Relaxed crystal structures

Mn3Pd2F10 (P21/c), relaxed in r2SCAN+U:
{"group": "P2_1/n", "cell": {"a": 8.267, "b": 4.946, "c": 10.428, "beta": 108.21}, "sites": [["Mn", "2a", 0, 0, 0], ["Mn", "4e", 0.201, -0.001, 0.6], ["Pd", "4e", 0.4017, -0.0014, 0.1989], ["F", "4e", 0.0644, 0.2994, 0.882], ["F", "4e", 0.2651, 0.2981, 0.4828], ["F", "4e", 0.8534, 0.3011, 0.2779], ["F", "4e", 0.4628, 0.3098, 0.0754], ["F", "4e", 0.6565, 0.3095, 0.6757]]}

Mn3Pd2F10 (P-421m), relaxed in r2SCAN+U:
{"group": "P-42_1m", "cell": {"a": 4.941, "c": 16.589}, "sites": [["Pd", "2c", 0, 0.5, 0.0507], ["Pd", "2c", 0, 0.5, 0.252], ["Mn", "2c", 0, 0.5, 0.4509], ["Mn", "2c", 0, 0.5, 0.6483], ["Mn", "2c", 0, 0.5, 0.8484], ["F", "4e", 0.3076, 0.8076, 0.0533], ["F", "4e", 0.3108, 0.8108, 0.2515], ["F", "4e", 0.3038, 0.8038, 0.4503], ["F", "4e", 0.2993, 0.7993, 0.6459], ["F", "4e", 0.2966, 0.7966, 0.8486]]}

Mn3Pd2F10 (P42/mnm), relaxed in r2SCAN+U:
{"group": "P4_2/mnm", "cell": {"a": 4.943, "c": 16.565}, "sites": [["Mn", "2a", 0, 0, 0], ["Mn", "4e", 0, 0, 0.2003], ["Pd", "4e", 0, 0, 0.3993], ["F", "4f", 0.2962, 0.2962, 0], ["F", "8j", 0.2993, 0.2993, 0.2029], ["F", "8j", 0.3107, 0.3107, 0.4001]]}

Mn3Pd2F10 (Pbcn), relaxed in r2SCAN+U:
{"group": "Pbcn", "cell": {"a": 24.391, "b": 5.97, "c": 5.467}, "sites": [["Mn", "4c", 0, 0.1516, 0.25], ["Mn", "8d", 0.2012, 0.1548, 0.2548], ["Pd", "8d", 0.3995, 0.1518, 0.2512], ["F", "8d", 0.052, 0.379, 0.4132], ["F", "8d", 0.2537, 0.3852, 0.4226], ["F", "8d", 0.4546, 0.3917, 0.4239], ["F", "8d", 0.656, 0.3921, 0.4194], ["F", "8d", 0.8509, 0.3808, 0.4116]]}

Mn3Pd2F10 (Pnnm), relaxed in r2SCAN+U:
{"group": "Pnnm", "cell": {"a": 24.7, "b": 4.936, "c": 3.318}, "sites": [["Mn", "2a", 0, 0, 0], ["Mn", "4g", 0.2013, 0.0008, 0], ["Pd", "4g", 0.3994, 0, 0], ["F", "4g", 0.0594, 0.2951, 0], ["F", "4g", 0.2601, 0.3072, 0], ["F", "4g", 0.462, 0.3105, 0], ["F", "4g", 0.6634, 0.3094, 0], ["F", "4g", 0.8581, 0.2959, 0]]}
